Relaxed structures from a DFT study of an O vacancy holding one H in amorphous In-Ga-Zn oxide (In:Ga:Zn = 4:1:1)

They can include metastable forms and reference structures, such as a clean host or a free molecule. Learned potentials proposed many of the starting structures, and made any amorphous part.

A periodic cell (Ga12HIn48O101Zn12, charge +1), relaxed in r2SCAN:
174
Lattice="13.1759 0 0 0 13.1759 0 0 0 13.1759" pbc="T T T"
In 7.977 10.319 0.026
O 1.541 6.642 0.124
In 10.731 12.523 0.148
O 4.049 11.35 0.286
O 2.678 1.463 0.408
O 6.276 8.839 0.518
O 0.915 9.307 0.453
In 7.56 7.149 0.594
O 9.116 5.756 0.657
O 5.155 0.737 0.78
O 11.813 1.149 0.759
O 11.897 10.942 0.794
O 1.299 12.438 0.855
O 12.062 4.783 0.972
O 8.967 8.797 1.005
O 12.128 7.342 1.107
In 10.974 9.06 1.121
O 6.592 11.459 1.134
O 8.019 1.24 1.179
O 0.922 3.006 1.272
Ga 0.475 10.907 1.377
O 9.243 11.825 1.378
O 4.345 3.39 1.534
O 3.78 6.396 1.639
O 3.278 9.266 1.616
In 3.304 12.873 1.559
In 2.098 7.685 1.933
In 5.156 10.045 1.906
In 6.058 2.193 1.977
Ga 2.624 2.666 1.99
In 12.209 2.974 2.194
Zn 7.434 12.745 2.227
Ga 12.328 6.027 2.466
Zn 9.082 2.058 2.569
In 8.874 5.118 2.624
O 7.174 6.422 2.636
O 7.519 3.397 2.85
O 10.271 3.496 2.868
In 4.36 5.061 3.024
O 0.733 6.824 3.144
O 3.1 1.2 3.157
O 10.992 9.619 3.207
O 0.904 10.703 3.153
O 4.126 11.631 3.191
In 9.811 11.356 3.315
O 10.655 6.334 3.374
O 2.524 3.913 3.452
O 6.36 0.743 3.595
O 9.506 0.57 3.737
O 5.698 8.93 3.73
O 12.474 1.685 3.783
O 12.71 4.542 3.761
Ga 7.008 7.577 4.019
O 7.873 11.542 3.983
Zn 2.622 10.76 4.161
O 8.357 8.778 4.41
Ga 11.185 0.642 4.549
In 10.278 8.062 4.479
O 11.397 12.002 4.508
O 5.196 4.04 4.596
Zn 10.79 4.583 4.593
In 1.484 5.504 4.554
In 12.658 10.341 4.576
In 4.658 13.036 4.714
O 3.639 6.265 4.762
In 2.671 2.354 4.935
In 7.157 3.517 4.919
O 8.823 4.896 4.879
O 2.476 8.986 4.89
Zn 4.214 8.17 4.976
In 7.892 0.2 5.171
In 6.824 10.209 5.23
O 12.163 8.442 5.38
In 12.9 2.772 5.591
O 6.675 6.896 5.737
O 1.133 1.182 5.813
O 4.29 1.564 5.921
O 1.5 3.872 5.943
O 3.138 11.837 5.876
O 6.224 12.232 6.016
O 11.153 1.69 6.088
O 7.866 2.017 6.111
O 11.763 4.553 6.326
O 5.153 9.428 6.319
In 4.804 5.225 6.38
O 1.052 6.521 6.404
O 9.975 7.237 6.527
O 0.385 10.744 6.456
In 1.488 8.644 6.64
In 8.324 5.775 6.749
O 9.245 12.719 6.685
In 12.171 6.897 6.781
O 6.698 4.391 6.924
In 1.553 12.761 7
O 7.831 9.658 7.183
Zn 3.918 10.604 7.293
O 10.312 10.133 7.49
Zn 1.717 4.9 7.596
O 4.55 6.84 7.63
In 6.208 8.092 7.593
Ga 4.069 2.012 7.72
Ga 9.337 8.532 7.741
Zn 12.182 10.177 7.747
Ga 8.834 11.258 7.678
In 10.466 0.917 7.847
O 3.774 3.861 7.796
Zn 6.015 12.746 7.881
In 7.495 2.783 8.032
O 9.263 4.335 8.047
Ga 11.112 4.405 8.043
O 13.151 8.457 8.182
O 2.749 9.2 8.277
O 2.808 0.886 8.403
O 5.796 1.464 8.378
O 7.975 7.117 8.436
O 12.429 0.753 8.586
O 11.826 6 8.61
O 4.622 11.688 8.778
O 1.254 11.86 8.853
O 7.583 11.845 8.966
O 8.956 1.561 9.138
O 1.268 3.734 9.146
H 10.182 12.271 9.093
O 2.063 6.197 9.165
O 11.324 3.158 9.358
In 3.693 7.543 9.424
O 9.907 8.389 9.524
O 5.564 8.762 9.527
In 1.231 9.869 9.664
Zn 6.043 10.695 9.686
In 0.146 6.726 9.804
O 12.251 10.585 9.842
In 0.064 2.312 9.856
O 7.31 3.578 10.039
In 3.092 4.313 9.989
In 2.955 12.696 10.031
In 12.69 12.564 10.107
In 9.402 3.635 10.224
Ga 8.769 7.081 10.202
Zn 5.861 1.498 10.325
In 8.927 12.881 10.403
O 4.46 5.828 10.531
O 4.661 3.058 10.716
O 9.641 5.632 10.916
In 10.676 9.722 10.866
O 0.992 0.578 11
O 0.812 8.306 10.971
O 2.404 10.91 11.039
O 4.477 0.383 11.223
In 6.099 4.631 11.315
O 11.015 0.193 11.391
O 7.317 0.56 11.505
O 7.888 7.885 11.578
In 5.86 8.439 11.639
O 6.451 10.652 11.576
O 12.685 5.995 11.701
O 3.755 8.182 11.725
O 9.449 11.156 11.79
O 12.935 2.838 11.904
O 9.431 2.716 12.112
O 2.684 4.314 12.171
O 11.335 8.363 12.228
Zn 11.191 2.083 12.283
In 5.639 12.371 12.545
In 4.265 2.314 12.622
Ga 7.853 1.961 12.662
In 10.82 6.058 12.715
In 3.678 6.205 12.707
O 5.928 6.205 12.667
Ga 0.107 7.793 12.657
In 2.814 9.83 12.731
O 6.399 3.068 12.851
In 0.687 4.584 12.891
In 0.69 1.116 13.077

A periodic cell (Ga12HIn48O101Zn12, charge +1), relaxed in HSE06:
174
Lattice="13.1759 0 0 0 13.1759 0 0 0 13.1759" pbc="T T T"
In 7.969 10.318 0.005
O 1.542 6.673 0.117
In 10.749 12.523 0.168
O 4.036 11.346 0.298
O 2.678 1.468 0.398
O 0.934 9.35 0.415
O 6.279 8.83 0.505
In 7.565 7.149 0.572
O 9.142 5.786 0.651
O 5.155 0.722 0.787
O 11.82 1.148 0.771
O 11.898 10.942 0.808
O 1.29 12.459 0.878
O 12.085 4.817 0.972
O 8.973 8.809 0.956
O 12.143 7.38 1.11
In 10.967 9.07 1.12
O 6.593 11.442 1.125
O 8.005 1.25 1.182
O 0.924 3.01 1.274
Ga 0.481 10.913 1.375
O 9.253 11.838 1.379
O 4.352 3.357 1.562
O 3.769 6.339 1.635
O 3.305 9.221 1.584
In 3.292 12.871 1.56
In 2.126 7.655 1.922
In 5.158 10.032 1.898
In 6.071 2.184 1.987
Ga 2.622 2.653 1.988
In 12.233 3.017 2.218
Zn 7.433 12.737 2.218
Ga 12.34 6.065 2.463
Zn 9.084 2.071 2.569
In 8.896 5.131 2.608
O 7.236 6.455 2.623
O 7.528 3.405 2.848
O 10.28 3.516 2.838
In 4.326 5.028 3.043
O 3.046 1.18 3.147
O 0.768 6.824 3.14
O 10.974 9.626 3.204
O 0.899 10.686 3.153
O 4.119 11.632 3.186
In 9.804 11.356 3.309
O 10.66 6.361 3.369
O 2.514 3.883 3.471
O 6.349 0.729 3.587
O 9.495 0.59 3.748
O 12.706 4.591 3.744
O 5.712 8.933 3.725
O 12.446 1.743 3.824
Ga 7.029 7.588 4.012
O 7.883 11.545 3.992
Zn 2.619 10.754 4.166
O 8.369 8.791 4.414
Ga 11.175 0.648 4.546
In 10.28 8.071 4.478
O 11.397 12.013 4.466
O 5.243 4.078 4.594
Zn 10.81 4.603 4.584
In 1.462 5.483 4.558
In 12.649 10.354 4.569
In 4.663 13.024 4.711
O 3.626 6.239 4.771
In 2.601 2.303 4.923
In 7.188 3.542 4.914
O 8.84 4.909 4.876
O 2.508 8.993 4.931
Zn 4.23 8.146 4.986
In 7.885 0.207 5.166
In 6.837 10.206 5.227
O 12.151 8.463 5.374
In 12.872 2.731 5.675
O 6.705 6.91 5.73
O 1.1 1.144 5.841
O 4.242 1.553 5.889
O 1.464 3.842 5.938
O 3.152 11.828 5.877
O 6.224 12.232 6.005
O 11.146 1.632 6.12
O 7.832 2.021 6.103
O 11.752 4.509 6.338
O 5.187 9.417 6.319
In 4.811 5.204 6.38
O 1.035 6.518 6.393
O 0.381 10.754 6.44
O 9.99 7.249 6.531
In 1.489 8.638 6.642
In 8.335 5.784 6.742
O 9.216 12.707 6.685
In 12.178 6.931 6.783
O 6.715 4.403 6.92
In 1.584 12.73 6.999
O 7.842 9.655 7.176
Zn 3.936 10.579 7.287
O 10.311 10.146 7.528
Zn 1.716 4.864 7.598
O 4.572 6.829 7.612
In 6.223 8.08 7.588
Ga 4.068 2.005 7.692
Ga 9.345 8.536 7.749
Zn 12.189 10.197 7.75
Ga 8.818 11.249 7.677
O 3.771 3.85 7.776
In 10.436 0.877 7.862
Zn 6.02 12.744 7.88
In 7.498 2.796 8.027
O 9.26 4.358 8.052
Ga 11.103 4.43 8.058
O 13.158 8.474 8.166
O 2.744 9.18 8.28
O 2.843 0.847 8.383
O 5.795 1.473 8.365
O 7.99 7.125 8.425
O 11.861 6.015 8.591
O 12.374 0.792 8.654
O 4.633 11.674 8.769
O 1.245 11.866 8.855
O 7.588 11.84 8.973
O 8.949 1.575 9.132
O 1.296 3.679 9.15
H 10.182 12.296 9.103
O 2.057 6.18 9.162
O 11.319 3.231 9.409
In 3.704 7.512 9.398
O 9.895 8.402 9.538
O 5.564 8.739 9.518
In 1.244 9.879 9.664
Zn 6.045 10.679 9.685
In 0.156 6.733 9.806
In 0.026 2.338 9.893
O 12.258 10.605 9.859
O 7.303 3.603 10.031
In 3.079 4.303 10.009
In 2.967 12.684 10.018
In 12.687 12.578 10.121
In 9.387 3.652 10.232
Ga 8.769 7.082 10.199
Zn 5.847 1.494 10.315
In 8.924 12.88 10.415
O 4.454 5.811 10.515
O 4.636 3.047 10.745
O 9.652 5.644 10.914
In 10.686 9.727 10.864
O 0.966 0.585 11.017
O 0.799 8.321 10.952
O 2.436 10.903 11.021
O 4.481 0.361 11.221
In 6.076 4.617 11.315
O 10.995 0.175 11.421
O 7.317 0.556 11.501
O 7.856 7.855 11.564
In 5.852 8.429 11.633
O 6.429 10.645 11.58
O 12.693 6.012 11.698
O 3.761 8.17 11.718
O 9.435 11.137 11.774
O 12.923 2.848 11.929
O 9.416 2.709 12.102
O 2.655 4.361 12.164
O 11.347 8.379 12.228
Zn 11.177 2.077 12.307
In 4.289 2.271 12.638
In 5.622 12.353 12.552
Ga 7.845 1.952 12.659
In 10.836 6.081 12.706
In 3.679 6.206 12.703
O 5.918 6.186 12.661
Ga 0.116 7.825 12.655
In 2.83 9.822 12.717
O 6.387 3.051 12.839
In 0.68 4.603 12.894
In 0.686 1.127 13.086

A periodic cell (Ga12HIn48O101Zn12, net moment 1 μB), relaxed in r2SCAN:
174
Lattice="13.1759 0 0 0 13.1759 0 0 0 13.1759" pbc="T T T"
O 1.572 6.665 0.19
O 4.033 11.44 0.219
O 2.687 1.484 0.362
O 6.293 8.883 0.538
O 0.964 9.347 0.524
In 10.689 12.568 0.453
O 5.185 0.789 0.724
O 9.153 5.907 0.699
In 7.524 7.201 0.68
O 6.639 11.525 0.839
O 11.884 10.935 0.897
O 1.259 12.492 0.918
O 12.086 4.826 1.003
O 8.023 1.301 1.066
O 11.064 1.432 1.133
O 12.162 7.399 1.131
In 10.997 9.089 1.21
O 0.851 2.876 1.258
O 8.93 9.045 1.287
Ga 0.467 10.937 1.429
O 4.345 3.392 1.501
In 3.321 12.903 1.511
O 3.858 6.388 1.615
O 3.407 9.319 1.629
O 9.188 11.904 1.662
In 6.14 2.26 1.897
Ga 2.611 2.649 1.946
In 2.235 7.733 2
Zn 7.391 12.782 2.031
In 5.322 10.125 2.075
Zn 9.35 1.971 2.321
In 12.197 3.011 2.267
Ga 12.383 6.059 2.483
In 8.905 5.123 2.632
O 7.213 6.399 2.657
O 7.582 3.41 2.825
O 10.28 3.565 2.953
In 4.363 5.03 3.018
O 3.067 1.194 3.126
O 0.811 6.823 3.116
In 8.893 10.434 3.107
O 4.006 11.651 3.144
O 0.781 10.779 3.233
O 6.323 0.705 3.447
O 2.504 3.898 3.402
O 10.707 6.359 3.373
O 10.891 9.679 3.358
O 6.891 11.008 3.404
O 5.559 8.64 3.717
O 9.452 0.747 3.833
O 12.753 4.568 3.782
O 12.414 1.695 3.862
Ga 6.957 7.516 4.078
Zn 2.55 10.747 4.149
O 8.392 8.696 4.34
Ga 11.078 0.731 4.638
O 5.295 4.059 4.56
Zn 10.809 4.616 4.617
In 1.491 5.508 4.568
In 10.343 7.991 4.586
In 12.513 10.409 4.64
In 4.578 13.044 4.626
O 3.604 6.191 4.77
O 2.444 8.939 4.818
In 7.755 0.208 4.948
In 2.6 2.332 4.884
In 7.273 3.522 4.896
O 8.868 4.971 4.951
Zn 4.173 8.124 4.982
O 8.703 11.474 5.228
O 11.451 12.178 5.232
O 12.274 8.377 5.371
In 6.801 10.305 5.434
In 12.892 2.788 5.639
O 1.093 1.174 5.823
O 4.25 1.591 5.84
O 6.694 6.81 5.778
O 3.092 11.826 5.832
O 1.502 3.86 5.938
O 6.127 12.342 5.934
O 7.834 1.914 6.078
O 11.116 1.793 6.225
O 11.799 4.626 6.337
In 4.858 5.192 6.345
O 5.103 9.404 6.336
O 1.06 6.507 6.442
Ga 10.062 11.745 6.415
O 0.435 10.676 6.455
O 9.975 7.333 6.648
In 1.453 8.64 6.585
O 6.748 4.345 6.905
In 8.345 5.808 6.857
In 12.175 6.919 6.874
In 1.538 12.738 6.983
O 7.716 9.424 7.186
O 10.54 10.17 7.195
Zn 3.861 10.589 7.248
Ga 4.018 2.032 7.638
Zn 1.772 4.927 7.579
O 4.535 6.787 7.609
In 6.214 8.015 7.611
Ga 9.339 8.816 7.697
O 3.745 3.885 7.775
Zn 5.955 12.773 7.824
Zn 12.326 10.197 7.878
In 7.476 2.73 7.986
Ga 11.156 4.396 8.035
In 10.665 1.146 8.123
O 9.315 4.313 8.057
O 13.167 8.418 8.242
O 2.778 0.889 8.318
O 5.721 1.509 8.32
O 2.728 9.159 8.254
O 7.847 6.932 8.628
O 11.827 5.968 8.692
O 4.526 11.674 8.725
O 12.561 0.677 8.764
O 1.29 11.792 8.831
O 7.356 11.907 8.856
O 8.874 1.533 9.05
O 1.235 3.799 9.145
O 2.068 6.214 9.207
O 11.325 3.044 9.276
In 3.705 7.532 9.392
O 9.818 8.603 9.482
O 5.528 8.714 9.535
Zn 6.037 10.646 9.533
In 1.3 9.819 9.7
H 10.344 12.583 9.677
In 0.161 2.305 9.893
In 0.162 6.721 9.858
O 12.265 10.608 9.873
O 7.303 3.586 10.005
In 3.073 4.327 9.997
In 2.998 12.699 9.961
In 9.379 3.757 10.19
Ga 8.756 7.223 10.225
In 8.628 12.775 10.168
Zn 5.82 1.544 10.25
In 12.95 12.507 10.31
O 4.435 5.843 10.56
O 4.651 3.105 10.712
O 1.295 0.701 10.899
O 9.622 5.738 10.938
In 10.665 9.828 10.927
O 0.758 8.325 11.035
O 2.263 10.99 11.118
O 4.464 0.429 11.158
In 6.109 4.676 11.266
O 7.247 0.607 11.414
O 6.404 10.622 11.445
In 5.856 8.447 11.639
O 8.01 8.122 11.681
O 3.734 8.217 11.736
O 12.696 6.015 11.753
O 9.476 2.626 11.93
O 12.921 2.822 11.932
O 9.491 11.301 11.891
O 11.991 0.122 12.089
O 2.641 4.344 12.172
O 11.227 8.412 12.288
In 5.616 12.391 12.419
Ga 7.861 1.983 12.542
Zn 11.205 2.092 12.466
In 4.297 2.32 12.604
O 6.001 6.31 12.576
In 3.662 6.235 12.694
In 10.826 6.158 12.715
Ga 0.168 7.82 12.748
O 6.448 3.146 12.804
In 2.858 9.875 12.775
In 0.734 1.043 12.946
In 0.674 4.575 12.934
In 7.944 10.266 12.998

A periodic cell (Ga12HIn48O101Zn12, net moment 1 μB), relaxed in HSE06:
174
Lattice="13.1759 0 0 0 13.1759 0 0 0 13.1759" pbc="T T T"
O 1.567 6.699 0.179
O 4.042 11.423 0.249
O 2.701 1.477 0.357
O 6.294 8.851 0.523
O 0.974 9.395 0.48
In 10.697 12.565 0.493
O 5.205 0.761 0.742
O 9.173 5.934 0.682
In 7.507 7.172 0.665
O 6.688 11.491 0.825
O 11.886 10.941 0.928
O 1.263 12.505 0.929
O 12.112 4.851 1.001
O 8.024 1.324 1.062
O 11.074 1.44 1.148
O 12.176 7.432 1.134
O 0.85 2.859 1.25
In 10.998 9.102 1.216
O 8.942 9.085 1.27
Ga 0.475 10.946 1.429
O 4.359 3.349 1.526
In 3.32 12.888 1.52
O 3.84 6.316 1.595
O 3.416 9.281 1.611
O 9.236 11.988 1.776
In 6.162 2.25 1.912
Ga 2.611 2.626 1.942
In 2.266 7.692 1.979
Zn 7.402 12.781 2.006
In 5.327 10.083 2.082
Zn 9.37 1.972 2.325
In 12.214 3.032 2.276
Ga 12.399 6.086 2.479
In 8.931 5.134 2.612
O 7.28 6.422 2.648
O 7.589 3.425 2.824
O 10.295 3.593 2.922
In 4.329 4.994 3.029
O 3.034 1.168 3.118
O 0.845 6.82 3.11
In 8.876 10.427 3.083
O 4.007 11.644 3.147
O 0.778 10.772 3.233
O 6.337 0.682 3.439
O 2.493 3.86 3.408
O 10.72 6.383 3.367
O 10.881 9.681 3.363
O 6.869 10.939 3.413
O 5.521 8.548 3.654
O 12.757 4.601 3.764
O 9.454 0.824 3.89
O 12.404 1.742 3.896
Ga 6.971 7.528 4.068
Zn 2.546 10.742 4.156
O 8.4 8.709 4.34
O 5.332 4.096 4.556
Zn 10.827 4.634 4.6
In 1.478 5.492 4.57
In 10.342 8.002 4.58
In 12.511 10.412 4.633
In 4.589 13.028 4.621
Ga 11.087 0.74 4.658
O 3.581 6.154 4.77
In 2.547 2.284 4.87
In 7.299 3.562 4.888
O 2.469 8.953 4.874
In 7.759 0.25 4.956
O 8.888 4.984 4.951
Zn 4.179 8.098 4.974
O 8.693 11.518 5.224
O 11.444 12.174 5.212
O 12.266 8.389 5.37
In 6.837 10.342 5.46
In 12.882 2.771 5.692
O 4.21 1.578 5.814
O 6.727 6.829 5.772
O 3.103 11.823 5.832
O 1.071 1.148 5.852
O 1.484 3.837 5.927
O 6.134 12.366 5.929
O 7.79 1.95 6.077
O 11.131 1.767 6.264
O 11.794 4.606 6.339
In 4.859 5.178 6.341
O 5.143 9.409 6.31
O 1.044 6.501 6.435
O 0.432 10.68 6.447
Ga 10.065 11.741 6.398
O 9.99 7.347 6.644
In 1.436 8.638 6.59
In 8.355 5.824 6.847
O 6.758 4.374 6.906
In 12.178 6.935 6.869
In 1.567 12.715 6.984
O 7.73 9.437 7.189
O 10.533 10.186 7.212
Zn 3.87 10.558 7.228
Ga 4.009 2.028 7.614
Zn 1.764 4.902 7.577
O 4.557 6.792 7.573
In 6.231 8.023 7.59
Ga 9.344 8.816 7.709
O 3.745 3.878 7.756
Zn 5.935 12.773 7.827
Zn 12.327 10.212 7.882
In 7.453 2.756 7.986
Ga 11.146 4.419 8.037
O 9.312 4.348 8.07
In 10.645 1.176 8.152
O 13.165 8.429 8.233
O 2.801 0.861 8.308
O 5.709 1.522 8.315
O 2.72 9.137 8.253
O 7.886 6.978 8.601
O 11.863 5.975 8.674
O 4.507 11.66 8.708
O 12.501 0.697 8.846
O 1.272 11.801 8.838
O 7.316 11.91 8.882
O 8.842 1.542 9.025
O 1.262 3.74 9.137
O 2.057 6.195 9.205
O 11.306 3.076 9.284
In 3.71 7.494 9.348
O 9.826 8.627 9.497
O 5.517 8.681 9.521
Zn 5.995 10.636 9.543
In 1.319 9.831 9.699
H 10.307 12.59 9.734
In 0.132 2.317 9.923
In 0.166 6.742 9.856
O 12.269 10.627 9.892
O 7.3 3.626 9.995
In 3.055 4.311 10.014
In 2.995 12.694 9.959
In 8.596 12.797 10.147
Zn 5.789 1.519 10.245
In 9.366 3.793 10.195
Ga 8.766 7.242 10.217
In 12.942 12.513 10.336
O 4.424 5.821 10.542
O 4.62 3.083 10.746
O 1.284 0.694 10.909
O 9.635 5.764 10.932
In 10.677 9.844 10.937
O 0.744 8.344 11.016
O 2.323 10.97 11.097
O 4.471 0.387 11.17
In 6.078 4.652 11.265
O 7.24 0.608 11.412
O 6.355 10.59 11.45
In 5.837 8.414 11.625
O 12.695 6.03 11.742
O 7.986 8.117 11.667
O 3.734 8.198 11.741
O 9.468 2.626 11.906
O 12.912 2.818 11.943
O 9.488 11.264 11.923
O 11.993 0.112 12.126
O 2.597 4.391 12.156
O 11.238 8.429 12.292
In 5.618 12.358 12.442
Ga 7.861 1.981 12.533
Zn 11.19 2.078 12.477
In 4.337 2.262 12.626
O 5.994 6.29 12.555
In 3.641 6.233 12.676
In 10.839 6.196 12.705
Ga 0.175 7.857 12.744
O 6.439 3.131 12.79
In 2.879 9.868 12.771
In 0.655 4.588 12.924
In 7.924 10.206 12.942
In 0.742 1.046 12.952

A periodic cell (Ga12HIn48O101Zn12, charge -1), relaxed in r2SCAN:
174
Lattice="13.1759 0 0 0 13.1759 0 0 0 13.1759" pbc="T T T"
O 1.578 6.673 0.179
O 4.008 11.456 0.192
O 2.677 1.485 0.352
O 6.287 8.872 0.54
O 0.97 9.354 0.5
In 10.672 12.533 0.46
O 5.177 0.794 0.723
O 9.162 5.904 0.704
In 7.529 7.194 0.686
O 11.881 10.921 0.938
O 6.614 11.524 0.856
O 1.254 12.489 0.915
O 12.083 4.834 1.008
O 8.004 1.295 1.071
O 11.05 1.411 1.147
O 12.176 7.408 1.142
In 10.977 9.076 1.208
O 0.868 2.915 1.269
O 8.913 9.022 1.322
Ga 0.47 10.929 1.428
O 4.345 3.388 1.508
In 3.314 12.901 1.506
O 3.856 6.377 1.612
O 3.407 9.32 1.611
O 9.177 11.909 1.714
In 6.138 2.253 1.91
Ga 2.61 2.652 1.948
In 2.241 7.733 1.991
Zn 7.388 12.77 2.046
In 5.324 10.101 2.095
Zn 9.351 1.966 2.31
In 12.201 3.011 2.256
Ga 12.383 6.062 2.49
In 8.918 5.119 2.639
O 7.226 6.39 2.663
O 7.587 3.405 2.827
O 10.289 3.559 2.958
In 4.371 5.031 3.024
O 3.07 1.19 3.115
O 0.83 6.802 3.107
O 4.008 11.649 3.135
In 8.903 10.441 3.154
O 0.797 10.744 3.225
O 2.519 3.893 3.415
O 10.71 6.354 3.381
O 10.889 9.645 3.355
O 6.872 10.967 3.426
O 6.341 0.693 3.459
O 5.529 8.574 3.679
O 9.465 0.767 3.829
O 12.482 1.683 3.819
O 12.753 4.567 3.797
Ga 6.956 7.51 4.082
Zn 2.558 10.734 4.138
O 8.383 8.689 4.371
Ga 11.123 0.733 4.581
O 5.314 4.062 4.559
Zn 10.811 4.596 4.64
In 1.5 5.501 4.574
In 10.345 7.986 4.596
In 12.502 10.407 4.623
In 4.608 13.026 4.621
O 3.612 6.179 4.779
O 2.463 8.929 4.816
In 2.602 2.314 4.88
In 7.286 3.514 4.902
In 7.797 0.201 4.96
O 8.872 4.969 4.952
Zn 4.186 8.109 4.995
O 11.451 12.164 5.125
O 8.733 11.462 5.22
O 12.306 8.35 5.342
In 6.847 10.317 5.474
In 12.902 2.793 5.625
O 1.099 1.16 5.818
O 4.264 1.583 5.825
O 6.694 6.809 5.789
O 3.123 11.806 5.819
O 1.51 3.848 5.94
O 6.151 12.348 5.944
O 7.842 1.909 6.087
O 11.119 1.862 6.136
O 5.132 9.399 6.328
O 11.811 4.661 6.36
In 4.871 5.194 6.351
O 1.085 6.502 6.45
O 0.447 10.682 6.431
Ga 10.093 11.816 6.44
O 9.967 7.333 6.647
In 1.452 8.645 6.572
O 6.754 4.339 6.908
In 8.35 5.809 6.865
In 12.19 6.913 6.852
In 1.566 12.716 6.951
O 10.573 10.134 7.061
O 7.724 9.436 7.235
Zn 3.882 10.57 7.248
Ga 4.035 2.038 7.623
Zn 1.772 4.913 7.586
O 4.531 6.798 7.609
In 6.225 8.012 7.63
Ga 9.377 8.848 7.672
In 10.522 0.806 7.836
O 3.755 3.887 7.764
Zn 12.312 10.206 7.846
Zn 5.93 12.791 7.823
In 7.524 2.743 7.997
O 9.317 4.321 8.045
Ga 11.158 4.422 8.06
O 0.004 8.446 8.228
O 2.724 9.17 8.246
O 2.812 0.864 8.281
O 5.739 1.532 8.313
O 11.8 6.043 8.682
O 7.812 6.896 8.654
O 4.515 11.676 8.719
O 12.375 0.773 8.8
O 1.227 11.83 8.816
O 7.323 11.965 8.888
O 8.976 1.59 9.037
O 1.268 3.752 9.131
O 2.057 6.208 9.224
In 3.692 7.539 9.392
O 11.369 3.276 9.452
O 9.803 8.627 9.471
O 5.517 8.731 9.536
Zn 6.028 10.67 9.55
In 1.268 9.843 9.676
O 12.231 10.621 9.85
In 0.06 2.358 9.902
In 0.147 6.738 9.853
O 7.327 3.574 10.021
In 3.071 4.322 10.003
H 10.314 12.514 9.974
In 2.965 12.713 9.954
In 8.616 12.881 10.139
Zn 5.798 1.546 10.242
In 9.415 3.733 10.2
Ga 8.755 7.228 10.218
In 12.854 12.558 10.253
O 4.44 5.841 10.55
O 4.656 3.111 10.715
O 1.248 0.706 10.853
O 9.608 5.747 10.944
In 10.652 9.832 10.941
O 0.746 8.343 11.025
O 2.302 10.97 11.071
O 4.448 0.431 11.152
In 6.123 4.681 11.253
O 7.225 0.633 11.418
O 6.403 10.624 11.459
In 5.862 8.448 11.635
O 8.01 8.124 11.68
O 3.74 8.208 11.732
O 12.706 6.014 11.754
O 9.466 2.631 11.969
O 12.922 2.806 11.98
O 9.541 11.224 12.043
O 11.988 0.109 12.111
O 2.651 4.342 12.179
O 11.234 8.395 12.284
In 5.608 12.394 12.419
Zn 11.193 2.064 12.478
Ga 7.846 1.999 12.556
In 4.294 2.333 12.61
O 6.005 6.308 12.573
In 10.825 6.15 12.701
In 3.671 6.233 12.69
Ga 0.163 7.823 12.742
O 6.436 3.163 12.815
In 2.859 9.875 12.752
In 0.736 1.022 12.914
In 0.679 4.576 12.944
In 7.932 10.257 13.037
